Relaxed surfaces of LiHgAsO4 (I-4)

Miller indices refer to the conventional cell with roughly a = 5.2 Å, c = 8.0 Å. A slab's termination, or an adsorbate's site, needn't be the most stable one. Unless it was free, the lattice is the bulk crystal's, which may come from another functional.

A (101) slab (4 As, 4 Hg, 4 Li and 16 O atoms), relaxed in r2SCAN with the first 14 atoms held:
28
Lattice="5.1648 0 0 -2.5824 4.6401 0 0 0 29.7064" pbc="T T F"
O 1.107 3.061 11.361
Li 2.582 1.766 11.534
O 1.717 0.13 12.214
As 0 3.367 12.607
O -1.107 2.098 12.799
Hg 0 0.328 13.68
O 0.865 3.538 14.054
O 1.107 0.187 15.652
Li 0 3.531 15.825
O -0.865 1.896 16.505
As 0 0.493 16.898
O 1.475 3.864 17.09
Hg 2.582 2.094 17.971
O 0.865 0.663 18.345
O 4.034 1.291 7.229
Li -2.506 4.523 7.435
O 1.859 2.866 7.933
As 2.772 1.461 8.292
O 1.695 0.167 8.404
Hg 0.115 2.82 9.228
O 3.472 1.734 9.841
O 3.701 1.995 20.008
Li 0.026 0.697 20.078
O 1.769 3.735 20.892
As 2.593 2.259 21.257
O 1.447 1.052 21.437
Hg -0.045 3.575 21.927
O 3.472 2.53 22.693

A (100) slab (5 As, 5 Hg, 5 Li and 20 O atoms), relaxed in r2SCAN:
35
Lattice="5.1648 0 0 0 7.7101 0 0 0 26.6846" pbc="T T F"
O 4.33 6.82 7.191
O 1.304 4.953 7.306
As 0.098 5.732 8.113
Li 2.54 3.923 8.264
Hg 2.689 7.15 8.427
O 4.165 4.73 8.95
O 0.857 6.722 9.339
O 1.746 2.918 9.662
O 3.757 1.054 9.899
As 2.63 1.958 10.75
Li 0.021 0.069 10.772
Hg 0.026 3.814 10.801
O 1.511 1.012 11.605
O 3.44 2.94 11.88
O 4.307 6.791 12.23
O 1.114 4.898 12.481
Hg 2.582 0.041 13.342
Li 2.582 3.923 13.342
As 0 5.839 13.342
O 4.051 4.898 14.203
O 0.858 6.791 14.454
O 1.725 2.94 14.804
O 3.653 1.012 15.079
Li 5.144 0.069 15.913
As 2.535 1.958 15.935
Hg 5.138 3.814 15.884
O 1.407 1.054 16.785
O 3.419 2.918 17.022
O 4.308 6.722 17.345
O 1 4.73 17.734
Hg 2.476 7.15 18.257
Li 2.625 3.923 18.421
As 5.067 5.732 18.572
O 3.861 4.953 19.379
O 0.835 6.82 19.493

A (301) slab (7 As, 7 Hg, 7 Li and 28 O atoms), relaxed in r2SCAN with the first 20 atoms held:
49
Lattice="5.1648 0 0 -2.5824 11.85 0 0 0 26.5595" pbc="T T F"
Li 2.582 3.2 11.061
O -1.717 10.089 11.088
As 0 5.081 11.481
Hg 2.582 6.962 11.901
O 3.69 0.02 12.111
O 4.057 3.968 12.119
O 1.717 1.922 12.287
Li 2.582 10.724 12.741
O 0.865 5.764 12.769
As 2.582 0.756 13.162
Hg 0 2.637 13.582
O -1.475 7.544 13.791
O -1.107 11.493 13.799
O 1.717 9.446 13.967
O 3.448 1.439 14.449
Li 0 6.399 14.422
As 2.582 8.28 14.842
Hg 0 10.162 15.262
O 1.107 3.219 15.471
O 1.475 7.167 15.48
O 3.896 1.206 7.099
O 1.756 3.048 7.352
Li 2.573 11.837 7.764
As 2.684 1.795 8.048
Hg 0.108 3.119 8.612
O 1.589 0.649 8.662
O -1.235 8.775 8.752
O 1.794 10.546 8.915
O 3.442 2.539 9.439
Li -0.025 7.594 9.513
As 2.72 9.358 9.712
Hg 0.06 11.035 10.165
O 1.608 8.205 10.304
O 1.114 4.354 10.459
O -0.854 6.275 10.638
O -0.811 5.141 15.672
Li 2.593 2.048 16.077
O -1.725 8.974 16.137
As 0.006 3.91 16.563
Hg 2.512 5.419 16.616
O 4.033 2.854 17.174
O 1.03 10.643 17.252
O 1.75 0.825 17.376
Li 2.657 9.684 17.699
O 0.912 4.687 17.774
As -0.069 11.406 18.309
Hg -0.073 0.998 18.385
O -1.276 10.448 18.893
O 3.442 0.379 19.479

A (213) slab (6 As, 6 Hg, 6 Li and 24 O atoms), relaxed in r2SCAN with the first 17 atoms held:
42
Lattice="5.3103 0 0 2.5117 11.2725 0 0 0 25.2278" pbc="T T F"
Li 2.799 2.926 10.917
O 4.884 6.239 10.92
O 1.79 4.619 10.955
As 5.454 4.701 11.346
O 2.384 8.649 11.286
Hg 2.799 6.476 11.776
O 4.648 10.568 12.224
O 2.372 2.066 12.638
Li 2.799 10.025 12.635
O 4.589 0.446 12.673
O 5.182 4.476 13.004
As 2.942 0.528 13.064
Hg 5.597 2.302 13.494
O 2.137 6.395 13.942
Li 5.597 5.852 14.353
O 4.589 7.545 14.391
O 2.372 9.165 14.356
O 1.933 0.24 7.285
O 4.375 1.605 7.418
O 2.005 3.074 7.418
Li 2.598 11.239 7.503
As 2.747 1.581 7.825
Hg 5.664 3.121 8.67
O 1.891 7.349 8.956
O 7.33 10.203 9.033
Li 5.4 7.205 9.338
O 4.286 8.695 9.299
O 2.613 1.521 9.571
As 2.591 8.71 9.585
Hg 5.092 10.617 9.783
O 4.631 3.481 10.472
Hg 5.31 9.454 14.728
O 2.724 0.279 14.766
As 2.889 7.625 14.79
O 4.456 2.657 15.324
O 5.912 4.991 16.009
Li 2.857 1.888 16.129
As 5.402 3.473 16.519
O 2.658 7.34 16.451
O 1.338 2.514 17.011
Hg 3.139 5.397 16.991
O 4.127 3.751 17.684
